Relaxed structures from a DFT study of the (32-54) twin boundary in WC-type TaN

They can include metastable forms and reference structures, such as a clean host or a free molecule. Learned potentials proposed many of the starting structures, and made any amorphous part.

One form of the boundary (56 N and 56 Ta atoms), relaxed in r2SCAN:
112
Lattice="6.5432 0 0 -2.5436 7.2585 0 0 0 26.5496" pbc="T T T"
Ta 3.451 5.121 0.095
N 4.094 3.004 0.393
Ta -0.497 1.949 0.556
N -2.401 7.106 0.857
Ta -0.456 6.049 1.003
N 0.187 3.928 1.298
Ta 2.131 2.869 1.456
N 2.77 0.765 1.757
Ta 2.182 6.969 1.903
N 2.811 4.855 2.184
Ta 4.764 3.802 2.355
N 5.423 1.681 2.691
Ta 0.843 0.61 2.878
N -1.069 5.778 3.133
Ta 0.869 4.727 3.263
N 1.506 2.611 3.563
Ta 3.472 1.565 3.733
N 1.556 6.657 3.908
Ta 3.513 5.65 4.153
N 4.095 3.519 4.338
Ta -0.461 2.518 4.659
N 0.362 0.189 5.045
Ta -0.179 6.575 5.201
N 0.238 4.419 5.302
Ta 2.229 3.528 5.554
N 2.738 1.433 5.686
Ta 4.491 1.528 6.789
N 1.402 6.749 6.754
Ta 1.038 1.25 6.878
Ta 3.323 6.185 6.954
Ta -0.631 4.283 7.284
N 1.265 3.299 7.487
N -1.147 6.453 7.531
N 5.096 2.673 8.365
Ta 3.146 3.548 8.44
Ta 0.692 6.691 8.707
N 2.624 5.592 8.801
N 2.548 1.537 9.173
Ta 0.544 2.617 9.341
N -0.053 4.777 9.529
Ta -1.981 5.863 9.692
N -0.042 0.668 10.151
Ta 4.507 1.708 10.17
N 3.864 3.861 10.519
Ta 1.906 4.903 10.651
N 1.286 6.999 10.921
Ta 1.875 0.8 11.099
N 1.231 2.923 11.419
Ta -0.737 3.989 11.548
N -1.361 6.091 11.84
Ta 3.24 7.152 12.009
N 5.133 2 12.308
Ta 3.187 3.058 12.461
N 2.55 5.17 12.767
Ta 0.594 6.226 12.913
N 2.506 1.076 13.21
Ta 0.548 2.138 13.37
N -0.094 4.254 13.667
Ta 4.497 5.309 13.831
N 6.401 0.152 14.132
Ta 4.456 1.21 14.278
N 3.813 3.33 14.573
Ta 1.869 4.39 14.731
N 1.229 6.494 15.031
Ta 1.817 0.29 15.178
N 1.188 2.403 15.459
Ta -0.764 3.457 15.63
N -1.423 5.577 15.966
Ta 3.157 6.649 16.153
N 5.069 1.481 16.408
Ta 3.13 2.532 16.538
N 2.494 4.648 16.838
Ta 0.527 5.693 17.007
N 2.443 0.602 17.182
Ta 0.487 1.609 17.428
N -0.096 3.74 17.612
Ta 4.46 4.741 17.934
N 3.637 7.069 18.32
Ta 4.179 0.683 18.476
N 3.761 2.84 18.577
Ta 1.771 3.73 18.829
N 1.262 5.826 18.961
N 2.598 0.51 20.029
Ta -0.491 5.73 20.064
Ta 0.677 1.074 20.229
Ta 2.962 6.009 20.153
Ta 4.63 2.976 20.559
N 5.146 0.806 20.806
N 2.734 3.96 20.762
N -1.096 4.585 21.64
Ta 0.854 3.711 21.715
Ta 3.307 0.567 21.982
N 1.375 1.667 22.076
N 1.452 5.722 22.448
Ta 3.456 4.642 22.615
N 4.053 2.481 22.804
Ta 5.981 1.396 22.967
Ta -0.507 5.551 23.444
N 4.042 6.59 23.426
N 0.135 3.398 23.793
Ta 2.094 2.356 23.926
N 2.714 0.26 24.196
Ta 2.125 6.459 24.373
N 2.768 4.336 24.694
Ta 4.737 3.269 24.822
N 5.361 1.168 25.115
Ta 0.76 0.106 25.284
N -1.133 5.258 25.583
Ta 0.813 4.201 25.736
N 1.449 2.088 26.042
Ta 3.405 1.032 26.188
N 1.493 6.183 26.485

One form of the boundary (54 N and 54 Ta atoms), relaxed in r2SCAN:
108
Lattice="6.5432 0 0 -2.5436 7.2585 0 0 0 26.2296" pbc="T T T"
Ta 3.263 5.187 0.084
N 3.905 3.071 0.379
Ta -0.681 2.016 0.546
N 3.952 7.167 0.85
Ta -0.649 6.119 1.001
N 0.005 3.998 1.292
Ta 1.946 2.934 1.447
N 2.581 0.823 1.745
Ta 1.993 7.028 1.889
N 2.628 4.917 2.177
Ta 4.582 3.876 2.337
N 5.243 1.747 2.661
Ta 0.641 0.677 2.884
N -1.266 5.853 3.156
Ta 0.7 4.803 3.264
N 1.351 2.664 3.582
Ta 3.307 1.603 3.696
N 1.368 6.724 3.915
Ta 3.309 5.739 4.165
N 3.962 3.551 4.311
Ta -0.653 2.615 4.585
N 0.026 0.334 5.047
N 0.16 4.444 5.264
Ta -0.459 6.731 5.252
Ta 2.183 3.518 5.546
N 2.734 1.402 5.688
Ta 4.523 1.371 6.59
Ta 3.606 6.222 6.91
Ta -0.482 4.197 7.195
N 1.387 3.36 7.393
N -0.928 6.351 7.452
N 5.274 2.535 8.173
Ta 3.322 3.506 8.284
Ta 0.827 6.681 8.549
N 2.756 5.545 8.622
N 2.796 1.498 9.038
Ta 0.759 2.519 9.153
N 0.119 4.677 9.408
Ta -1.805 5.793 9.542
N 0.156 0.608 9.97
Ta 4.708 1.645 10.009
N 4.053 3.8 10.35
Ta 2.08 4.838 10.477
N 1.474 6.939 10.743
Ta 2.077 0.737 10.931
N 1.414 2.851 11.23
Ta -0.55 3.919 11.38
N -1.173 6.027 11.681
Ta 3.432 7.09 11.842
N 5.322 1.935 12.14
Ta 3.374 2.996 12.296
N 2.735 5.107 12.595
Ta 0.783 6.163 12.744
N 2.696 1.014 13.038
Ta 0.737 2.072 13.199
N 0.095 4.187 13.494
Ta 4.681 5.243 13.661
N 0.047 0.092 13.965
Ta 4.648 1.139 14.115
N 3.995 3.26 14.406
Ta 2.053 4.324 14.562
N 1.419 6.435 14.859
Ta 2.006 0.23 15.004
N 1.372 2.341 15.292
Ta -0.582 3.382 15.452
N -1.243 5.511 15.776
Ta 3.358 6.582 15.999
N 5.265 1.406 16.27
Ta 3.299 2.456 16.379
N 2.648 4.595 16.697
Ta 0.692 5.656 16.811
N 2.632 0.535 17.03
Ta 0.69 1.52 17.279
N 0.038 3.707 17.426
Ta 4.652 4.644 17.7
N 3.974 6.925 18.161
Ta 4.458 0.528 18.366
N 3.839 2.814 18.379
Ta 1.817 3.741 18.661
N 1.266 5.856 18.802
Ta -0.524 5.887 19.705
Ta 0.393 1.036 20.025
Ta 4.482 3.061 20.31
N 2.613 3.898 20.508
N 4.927 0.908 20.567
N -1.274 4.723 21.288
Ta 0.678 3.752 21.399
Ta 3.173 0.578 21.663
N 1.243 1.714 21.736
N 1.204 5.76 22.153
Ta 3.241 4.739 22.268
N 3.881 2.582 22.523
Ta 5.805 1.465 22.657
Ta -0.708 5.614 23.124
N 3.843 6.65 23.084
N -0.053 3.458 23.465
Ta 1.92 2.421 23.592
N 2.526 0.319 23.858
Ta 1.922 6.521 24.046
N 2.586 4.407 24.345
Ta 4.55 3.34 24.495
N 5.172 1.231 24.796
Ta 0.567 0.169 24.957
N -1.322 5.324 25.255
Ta 0.625 4.263 25.411
N 1.265 2.151 25.71
Ta 3.216 1.095 25.859
N 1.304 6.245 26.153

One form of the boundary (54 N and 54 Ta atoms), relaxed in r2SCAN:
108
Lattice="6.5432 0 0 -2.5436 7.2585 0 0 0 25.6412" pbc="T T T"
Ta 2.793 4.002 0.071
N 3.434 1.885 0.365
Ta 5.379 0.824 0.525
N 3.475 5.976 0.826
Ta -1.112 4.923 0.972
N -0.482 2.811 1.25
Ta 1.468 1.757 1.422
N -0.416 6.894 1.76
Ta 1.548 5.822 1.947
N 2.18 3.731 2.202
Ta 4.118 2.682 2.332
N 4.753 0.566 2.632
Ta -2.366 6.778 2.801
N 4.804 4.611 2.976
Ta 0.219 3.604 3.222
N 0.801 1.473 3.406
Ta 2.788 0.472 3.726
N 1.067 5.403 4.114
Ta 3.068 4.528 4.27
N 3.487 2.373 4.37
Ta 5.478 1.483 4.622
N 3.442 6.645 4.754
N 4.652 4.705 5.822
Ta 1.744 6.462 5.947
Ta -1.348 6.742 5.856
Ta 0.029 4.139 6.022
Ta 2.618 2.237 6.351
N 4.514 1.253 6.556
N 2.102 4.407 6.599
N 1.802 0.627 7.433
Ta -0.148 1.502 7.508
Ta 3.941 4.646 7.775
N -0.67 3.546 7.869
N 3.253 6.75 8.242
Ta 3.793 0.573 8.41
N 3.196 2.732 8.597
Ta 1.269 3.818 8.759
N 0.663 5.883 9.218
Ta -1.331 6.921 9.238
N 0.569 1.815 9.585
Ta 5.154 2.856 9.718
N 4.535 4.954 9.988
Ta 2.579 6.014 10.168
N 4.478 0.876 10.492
Ta 2.511 1.943 10.618
N 1.888 4.046 10.904
Ta -0.054 5.108 11.075
N -0.703 7.216 11.379
Ta -0.109 1.012 11.529
N -0.744 3.124 11.826
Ta 3.843 4.18 11.977
N 3.206 6.292 12.283
Ta 3.794 0.098 12.451
N 3.148 2.203 12.746
Ta 1.206 3.257 12.891
N 0.566 5.374 13.186
Ta -1.379 6.435 13.345
N 0.525 1.282 13.647
Ta 5.111 2.336 13.793
N 4.482 4.447 14.071
Ta 2.532 5.501 14.243
N 4.416 0.364 14.581
Ta 2.452 1.436 14.767
N 1.819 3.527 15.022
Ta -0.119 4.577 15.153
N -0.754 6.693 15.453
Ta 6.365 0.48 15.621
N -0.805 2.647 15.797
Ta 3.781 3.655 16.043
N 3.199 5.786 16.226
Ta 1.212 6.787 16.547
N 2.933 1.855 16.934
Ta 0.932 2.73 17.091
N 0.512 4.886 17.191
Ta -1.478 5.776 17.443
N 0.558 0.613 17.575
N -0.652 2.553 18.643
Ta 5.347 0.517 18.677
Ta 2.256 0.796 18.768
Ta 3.971 3.119 18.842
Ta 1.382 5.022 19.172
N 1.898 2.852 19.42
N -0.514 6.006 19.376
Ta 4.148 5.757 20.329
N 2.198 6.631 20.254
Ta 0.059 2.613 20.595
N 4.67 3.712 20.69
N 0.747 0.508 21.062
Ta 0.207 6.686 21.23
N 0.804 4.526 21.418
Ta 2.731 3.441 21.58
N 3.336 1.376 22.039
Ta 5.331 0.337 22.059
N 3.43 5.443 22.406
Ta -1.154 4.402 22.539
N -0.536 2.304 22.808
Ta 1.42 1.244 22.988
N -0.478 6.383 23.312
Ta 1.489 5.316 23.438
N 2.112 3.213 23.724
Ta 4.053 2.15 23.896
N 4.702 0.043 24.2
Ta 4.109 6.246 24.35
N 4.744 4.134 24.647
Ta 0.156 3.079 24.798
N 0.793 0.967 25.103
Ta 0.206 7.16 25.271
N 0.852 5.056 25.567

One form of the boundary (108 N and 108 Ta atoms), relaxed in r2SCAN:
216
Lattice="10.5429 7.2585 0 -2.5436 7.2585 0 0 0 25.7578" pbc="T T T"
Ta 2.07 6.666 0.096
Ta 8.596 6.673 0.074
N 2.704 4.567 0.411
N 6.699 11.817 0.386
Ta 4.659 3.502 0.564
Ta 8.658 10.742 0.57
N 2.762 8.647 0.861
N 9.299 8.653 0.863
Ta -1.839 7.603 0.977
Ta 4.705 7.594 1.009
N -1.207 5.472 1.296
N 5.336 5.483 1.308
Ta 4.746 11.686 1.44
Ta 0.737 4.42 1.469
N 5.388 9.577 1.749
N 1.376 2.321 1.76
Ta 0.819 8.523 1.896
Ta 7.347 8.494 1.92
N 7.95 6.367 2.085
N 1.433 6.392 2.209
Ta 7.348 12.619 2.318
Ta 3.392 5.349 2.392
N 4.047 3.24 2.699
N 8.056 10.458 2.685
N -2.453 7.297 2.942
Ta 3.468 9.422 2.876
Ta -0.561 2.104 2.953
N 4.078 7.318 3.162
Ta -0.532 6.306 3.259
Ta 6.091 6.323 3.253
N 0.111 4.153 3.566
N 4.192 11.445 3.571
Ta 2.07 3.129 3.691
Ta 6.106 10.341 3.736
N 6.582 8.264 3.845
N 0.228 8.233 3.873
Ta 2.126 7.229 4.204
N 6.754 12.246 4.361
N 2.737 4.995 4.484
Ta 4.821 4.101 4.634
Ta 8.699 11.302 4.685
Ta 9.838 6.879 4.774
N 9.45 9.015 5.086
N 2.996 9.07 5.069
Ta 4.984 8.142 5.163
N 5.529 6.001 5.268
N -1.331 6.16 5.345
Ta 0.8 5.064 5.587
Ta 4.912 12.316 5.592
N 1.367 2.957 5.673
Ta -0.55 8.173 5.721
N 5.401 10.225 5.739
Ta 3.103 3.663 6.581
N 6.55 8.141 6.748
Ta -0.299 2.758 6.856
Ta 3.731 10.106 6.923
Ta 7.155 10.306 6.883
Ta 2.169 7.675 6.969
Ta 8.494 7.826 7.004
N 0.64 8.989 7.176
Ta 4.803 5.962 7.329
Ta -1.864 5.996 7.448
N 0.005 4.806 7.514
N 6.623 4.904 7.516
N 4.122 8.074 7.645
N 0.228 0.835 7.653
N 3.991 4.24 8.371
N 7.896 11.504 8.398
Ta 1.9 5.143 8.498
Ta 5.973 12.448 8.475
N 1.401 7.161 8.841
Ta -0.492 8.33 8.82
Ta 5.987 8.328 8.777
N 7.959 7.218 8.865
N 5.351 10.422 9.218
N 1.375 3.164 9.274
Ta -0.664 4.207 9.385
Ta 5.916 4.254 9.389
N -1.257 6.376 9.601
N 5.294 6.402 9.6
Ta 3.333 7.485 9.742
Ta 9.905 7.48 9.745
Ta 3.33 3.356 10.242
N 9.296 9.546 10.203
N 2.743 9.56 10.188
Ta 7.303 10.58 10.217
N 2.668 5.468 10.567
N 6.657 12.724 10.571
Ta 0.701 6.503 10.704
Ta 7.248 6.521 10.707
N 0.086 8.622 10.971
N 6.624 8.625 10.982
Ta 0.676 2.42 11.158
Ta 4.665 9.677 11.156
N 0.021 4.535 11.484
N 6.572 4.542 11.486
Ta -1.944 5.595 11.601
Ta 4.608 5.614 11.606
N -0.024 0.448 11.892
N 3.979 7.713 11.896
Ta 2.041 8.77 12.06
Ta 8.576 8.774 12.063
N 3.934 3.626 12.366
N 7.933 10.875 12.377
Ta 1.981 4.682 12.523
Ta 5.981 11.926 12.516
N 1.348 6.78 12.813
N 7.881 6.787 12.819
Ta -0.597 7.844 12.953
Ta 5.93 7.851 12.975
N 1.3 2.7 13.265
N 5.295 9.95 13.29
Ta -0.659 3.775 13.449
Ta 3.341 11.016 13.443
N -1.3 5.864 13.742
N 5.237 5.87 13.74
Ta 3.294 6.923 13.888
Ta 9.838 6.914 13.856
N 2.663 9.034 14.187
N 9.206 9.045 14.175
Ta 3.253 2.831 14.319
Ta 7.262 10.098 14.348
N 2.611 4.94 14.628
N 6.623 12.196 14.639
Ta 0.652 6.023 14.799
Ta 7.181 5.995 14.775
N 0.049 8.15 14.964
N 6.566 8.125 15.088
Ta 0.651 1.898 15.197
Ta 4.607 9.168 15.271
N -0.056 4.059 15.564
N 3.952 11.277 15.578
Ta 4.531 5.095 15.755
N 10.452 7.22 15.821
Ta 8.561 12.413 15.832
N 3.921 7.199 16.041
Ta 1.908 8.195 16.132
Ta 8.531 8.211 16.138
N 7.888 10.364 16.445
N 3.807 3.073 16.45
Ta 1.893 4.176 16.615
Ta 5.929 11.388 16.57
N 1.418 6.253 16.724
N 7.771 6.284 16.752
Ta 5.873 7.289 17.083
N 1.245 2.271 17.239
N 5.262 9.522 17.363
Ta 3.179 10.416 17.513
Ta -0.699 3.215 17.564
Ta -1.838 7.638 17.652
N 5.003 5.447 17.948
N -1.451 5.502 17.965
Ta 3.015 6.375 18.042
N 2.471 8.516 18.147
N 9.33 8.357 18.224
Ta 3.087 2.201 18.471
Ta 7.2 9.453 18.466
N 2.598 4.293 18.618
Ta 8.549 6.344 18.6
N 6.632 11.56 18.552
Ta 4.896 10.854 19.46
N 1.449 6.376 19.627
Ta 8.298 11.759 19.735
Ta 0.845 4.211 19.762
Ta 4.268 4.411 19.802
Ta 5.831 6.842 19.847
Ta -0.495 6.692 19.883
N 7.359 5.528 20.055
Ta 3.196 8.555 20.208
Ta 9.863 8.521 20.327
N 1.376 9.613 20.395
N 7.994 9.711 20.393
N 3.877 6.443 20.524
N 7.771 13.682 20.531
N 0.103 3.013 21.277
N 4.009 10.277 21.25
Ta 2.026 2.069 21.354
Ta 6.099 9.374 21.377
Ta 2.013 6.19 21.656
Ta 8.491 6.187 21.698
N 0.04 7.299 21.744
N 6.598 7.356 21.72
N 2.648 4.095 22.097
N 6.625 11.353 22.153
Ta 2.083 10.263 22.268
Ta 8.663 10.311 22.264
N 2.706 8.115 22.479
N 9.257 8.141 22.48
Ta -1.906 7.037 22.624
Ta 4.666 7.032 22.62
Ta 0.696 3.938 23.096
N -1.297 4.971 23.082
N 5.257 4.958 23.067
Ta 4.669 11.161 23.121
N 1.343 1.793 23.45
N 5.331 9.049 23.446
Ta 0.751 7.996 23.586
Ta 7.298 8.014 23.583
N 7.914 5.895 23.85
N 1.376 5.892 23.861
Ta 3.334 4.84 24.035
Ta 7.323 12.097 24.037
N 1.427 9.975 24.365
N 7.978 9.982 24.363
Ta 3.391 8.903 24.485
Ta 9.943 8.922 24.48
N 4.021 6.804 24.775
N 8.023 14.069 24.77
Ta -0.577 5.743 24.942
Ta 5.958 5.747 24.939
N 4.065 10.891 25.244
N 0.067 3.642 25.256
Ta 2.018 2.591 25.395
Ta 6.018 9.835 25.402
N 0.118 7.73 25.697
N 6.651 7.737 25.692

One form of the boundary (50 N and 50 Ta atoms), relaxed in r2SCAN:
100
Lattice="6.5432 0 0 -2.5436 7.2585 0 0 0 23.6174" pbc="T T T"
N 2.818 4.415 0.293
Ta 4.761 3.366 0.424
N 5.4 1.249 0.721
Ta 0.804 0.184 0.887
N -1.093 5.331 1.185
Ta 0.865 4.272 1.345
N 1.499 2.181 1.628
Ta 3.436 1.1 1.769
N 1.546 6.239 2.112
Ta 3.506 5.189 2.297
N 4.138 3.111 2.575
Ta -0.462 2.059 2.677
N -2.382 7.193 2.977
Ta -0.4 6.121 3.147
N 0.246 3.953 3.384
Ta 2.229 2.91 3.638
N 2.77 0.774 3.724
Ta 2.181 7.086 4.087
N 3.001 4.805 4.435
Ta 4.986 3.971 4.599
N 5.409 1.779 4.654
Ta 0.826 0.815 4.917
N -1.187 6.019 5.109
N 2.25 2.17 5.777
Ta 1.687 4.083 6.256
Ta 3.654 5.957 6.325
Ta 0.454 6.333 6.286
Ta 4.568 1.918 6.632
N -0.113 0.839 6.834
N 4.105 3.984 6.919
N 3.728 0.354 7.713
Ta 1.798 1.29 7.721
N 1.238 3.295 8.104
Ta -0.671 4.364 8.062
N -1.334 6.492 8.48
Ta 5.75 0.285 8.686
N 5.147 2.407 8.879
Ta 3.202 3.53 8.995
N 2.606 5.609 9.471
Ta 0.608 6.658 9.497
N 2.492 1.534 9.833
Ta 0.546 2.571 9.976
N -0.072 4.676 10.238
Ta 4.525 5.73 10.42
N -0.126 0.597 10.751
Ta 4.443 1.662 10.873
N 3.826 3.765 11.156
Ta 1.885 4.824 11.322
N 1.231 6.938 11.629
Ta 1.823 0.739 11.791
N 1.182 2.844 12.101
Ta -0.762 3.892 12.232
N -1.4 6.01 12.529
Ta 3.196 7.074 12.696
N 5.092 1.928 12.994
Ta 3.135 2.987 13.153
N 2.501 5.078 13.436
Ta 0.564 6.159 13.578
N 2.454 1.019 13.921
Ta 0.494 2.07 14.106
N -0.138 4.148 14.383
Ta 4.462 5.2 14.486
N 6.382 0.066 14.786
Ta 4.4 1.138 14.956
N 3.754 3.305 15.193
Ta 1.771 4.349 15.447
N 1.23 6.484 15.533
Ta 1.819 0.172 15.896
N 0.999 2.453 16.244
Ta -0.986 3.288 16.407
N -1.41 5.48 16.463
Ta 3.173 6.444 16.726
N 5.186 1.24 16.917
N 1.749 5.088 17.585
Ta 3.545 0.925 18.095
Ta 0.346 1.301 18.134
Ta 2.313 3.175 18.065
Ta -0.568 5.34 18.441
N 4.112 6.419 18.643
N -0.105 3.275 18.728
Ta 2.201 5.969 19.53
N 0.272 6.904 19.522
Ta 4.671 2.895 19.87
N 2.761 3.964 19.913
N 5.334 0.766 20.289
Ta -1.75 6.974 20.495
N -1.147 4.852 20.688
Ta 0.798 3.728 20.804
Ta 3.392 0.601 21.305
N 1.393 1.649 21.28
N 1.508 5.725 21.642
Ta 3.453 4.687 21.785
N 4.072 2.583 22.047
Ta -0.525 1.529 22.228
N 4.125 6.661 22.56
Ta -0.444 5.596 22.682
N 0.174 3.493 22.965
Ta 2.115 2.434 23.131
N 2.769 0.32 23.438
Ta 2.177 6.519 23.599

The cleaved cell (54 N and 54 Ta atoms, net moment 0.8 μB), relaxed in r2SCAN:
108
Lattice="6.5432 0 0 -2.5436 7.2585 0 0 0 38.6412" pbc="T T F"
N 4.544 5.604 7.085
Ta 2.624 6.521 7.144
N 4.626 1.198 7.38
Ta 2.533 2.447 7.587
N 2.002 4.482 7.844
Ta -0.15 5.649 7.908
N 1.923 0.492 8.366
Ta -0.069 1.582 8.4
N -0.656 3.647 8.792
Ta 3.935 4.671 8.841
N 3.24 6.774 9.181
Ta 3.849 0.583 9.322
N 3.206 2.686 9.609
Ta 1.259 3.788 9.767
N 0.61 5.882 10.071
Ta -1.334 6.953 10.227
N 0.559 1.795 10.521
Ta 5.17 2.86 10.685
N 4.527 4.955 10.992
Ta 2.568 6.013 11.143
N 4.474 0.864 11.447
Ta 2.521 1.932 11.602
N 1.888 4.037 11.891
Ta -0.066 5.101 12.048
N -0.701 7.213 12.349
Ta -0.115 1.006 12.497
N -0.744 3.118 12.796
Ta 3.843 4.171 12.949
N 3.202 6.288 13.255
Ta 3.792 0.086 13.416
N 3.149 2.192 13.72
Ta 1.205 3.248 13.863
N 0.563 5.367 14.158
Ta -1.381 6.426 14.317
N 0.523 1.273 14.617
Ta 5.11 2.327 14.764
N 4.482 4.439 15.042
Ta 2.53 5.493 15.215
N 4.415 0.355 15.55
Ta 2.451 1.426 15.738
N 1.819 3.518 15.992
Ta -0.12 4.567 16.124
N -0.754 6.683 16.422
Ta 6.365 0.471 16.592
N -0.808 2.637 16.768
Ta 3.779 3.645 17.012
N 3.198 5.777 17.199
Ta 1.212 6.775 17.518
N 2.932 1.847 17.903
Ta 0.928 2.717 18.062
N 0.51 4.874 18.163
Ta -1.48 5.766 18.412
N 0.557 0.603 18.55
N -0.653 2.549 19.611
Ta 5.349 0.507 19.654
Ta 2.273 0.774 19.725
Ta 3.968 3.107 19.813
Ta 1.375 5.004 20.146
N -0.522 5.996 20.348
N 1.893 2.832 20.394
N 2.184 6.617 21.225
Ta 4.136 5.74 21.3
Ta 0.05 2.592 21.568
N 4.658 3.696 21.664
N 0.727 0.492 22.043
Ta 0.191 6.672 22.204
N 0.791 4.513 22.391
Ta 2.719 3.428 22.553
Ta 5.317 0.325 23.027
N 3.323 1.364 23.011
N 3.416 5.43 23.381
Ta -1.168 4.388 23.51
N -0.549 2.291 23.785
Ta 1.405 1.232 23.96
N -0.494 6.368 24.286
Ta 1.474 5.3 24.409
N 2.096 3.199 24.704
Ta 4.038 2.137 24.867
N 4.688 0.031 25.172
Ta 4.093 6.232 25.321
N 4.728 4.122 25.627
Ta 0.142 3.064 25.774
N 0.773 0.955 26.079
Ta 0.19 7.151 26.238
N 0.831 5.038 26.543
Ta 2.779 3.986 26.685
N 3.419 1.872 26.986
Ta 5.364 0.82 27.128
N 3.465 5.961 27.437
Ta -1.13 4.907 27.584
N -0.495 2.797 27.881
Ta 1.452 1.736 28.04
N -0.433 6.893 28.354
Ta 1.499 5.819 28.525
N 2.171 3.718 28.834
Ta 4.104 2.659 28.959
N 4.744 0.553 29.294
Ta 4.146 6.745 29.392
N 4.807 4.644 29.713
Ta 0.194 3.544 29.871
N 0.804 1.424 30.066
Ta 2.753 0.452 30.331
N 0.858 5.476 30.555
Ta 2.837 4.532 30.771
N 3.609 2.309 31.017
Ta 5.422 1.419 31.146
N 3.636 6.375 31.464
Ta -1.076 5.553 31.556

The cleaved cell (54 N and 54 Ta atoms, net moment 0.5 μB), relaxed in r2SCAN with forces of up to 0.10 eV/Å left:
108
Lattice="6.5432 0 0 -2.5436 7.2585 0 0 0 38.6412" pbc="T T F"
Ta -0.214 1.55 6.932
N -0.691 3.483 7.165
Ta 3.919 4.696 7.359
N 3.343 6.748 7.61
Ta 3.837 0.614 7.775
N 3.241 2.71 8.126
Ta 1.257 3.815 8.149
N 0.67 5.882 8.553
Ta -1.297 6.93 8.625
N 0.558 1.757 8.921
Ta 5.16 2.839 9.115
N 4.524 4.939 9.375
Ta 2.579 6.017 9.538
N 4.465 0.862 9.83
Ta 2.512 1.936 9.991
N 1.877 4.035 10.276
Ta -0.05 5.108 10.448
N -0.702 7.208 10.76
Ta -0.11 1.005 10.914
N -0.748 3.11 11.209
Ta 3.839 4.174 11.367
N 3.203 6.285 11.659
Ta 3.789 0.09 11.828
N 3.147 2.192 12.122
Ta 1.204 3.248 12.269
N 0.565 5.368 12.56
Ta -1.38 6.425 12.722
N 0.523 1.274 13.027
Ta 5.109 2.326 13.173
N 4.482 4.44 13.45
Ta 2.529 5.493 13.622
N 4.415 0.355 13.956
Ta 2.448 1.426 14.146
N 1.817 3.517 14.398
Ta -0.121 4.566 14.531
N -0.755 6.681 14.828
Ta 6.364 0.471 15.002
N -0.81 2.636 15.177
Ta 3.777 3.644 15.422
N 3.196 5.775 15.605
Ta 1.21 6.774 15.925
N 2.932 1.84 16.304
Ta 0.931 2.717 16.472
N 0.509 4.873 16.57
Ta -1.478 5.766 16.821
N 0.559 0.601 16.959
N -0.656 2.545 18.018
Ta 5.349 0.507 18.058
Ta 2.277 0.772 18.13
Ta 3.966 3.112 18.221
Ta 1.377 5.004 18.554
N 1.893 2.831 18.798
N -0.52 5.999 18.755
N 2.184 6.621 19.632
Ta 4.136 5.742 19.707
Ta 0.05 2.597 19.972
N 4.661 3.699 20.068
N 0.724 0.493 20.448
Ta 0.192 6.673 20.613
N 0.794 4.513 20.794
Ta 2.72 3.428 20.959
Ta 5.318 0.326 21.437
N 3.324 1.363 21.415
N 3.418 5.43 21.784
Ta -1.167 4.388 21.916
N -0.548 2.292 22.189
Ta 1.406 1.233 22.368
N -0.49 6.37 22.69
Ta 1.477 5.302 22.816
N 2.099 3.2 23.105
Ta 4.041 2.137 23.275
N 4.693 0.031 23.576
Ta 4.098 6.233 23.729
N 4.734 4.121 24.029
Ta 0.146 3.066 24.181
N 0.782 0.955 24.487
Ta 0.194 7.152 24.644
N 0.837 5.037 24.935
Ta 2.783 3.987 25.088
N 3.419 1.873 25.392
Ta 5.376 0.814 25.543
N 3.474 5.962 25.845
Ta -1.127 4.904 25.998
N -0.489 2.799 26.284
Ta 1.446 1.742 26.464
N -0.45 6.886 26.758
Ta 1.541 5.83 26.921
N 2.157 3.727 27.238
Ta 4.131 2.662 27.348
N 4.778 0.563 27.658
Ta 4.175 6.745 27.838
N 4.781 4.605 28.035
Ta 0.185 3.631 28.309
N 0.799 1.437 28.457
Ta 2.796 0.397 28.714
N 1.037 5.54 28.967
Ta 2.889 4.509 29.173
N 3.525 2.358 29.328
Ta 5.464 1.4 29.717
N 3.447 6.537 29.872
Ta -1.392 7.004 30.86
Ta 1.529 6.444 30.956
Ta 2.794 2.101 31.123
Ta 0.375 3.721 31.113
N 2.271 4.242 31.179
N 0.653 1.729 31.269
N -0.247 5.634 31.639
N 4.309 1.011 31.71
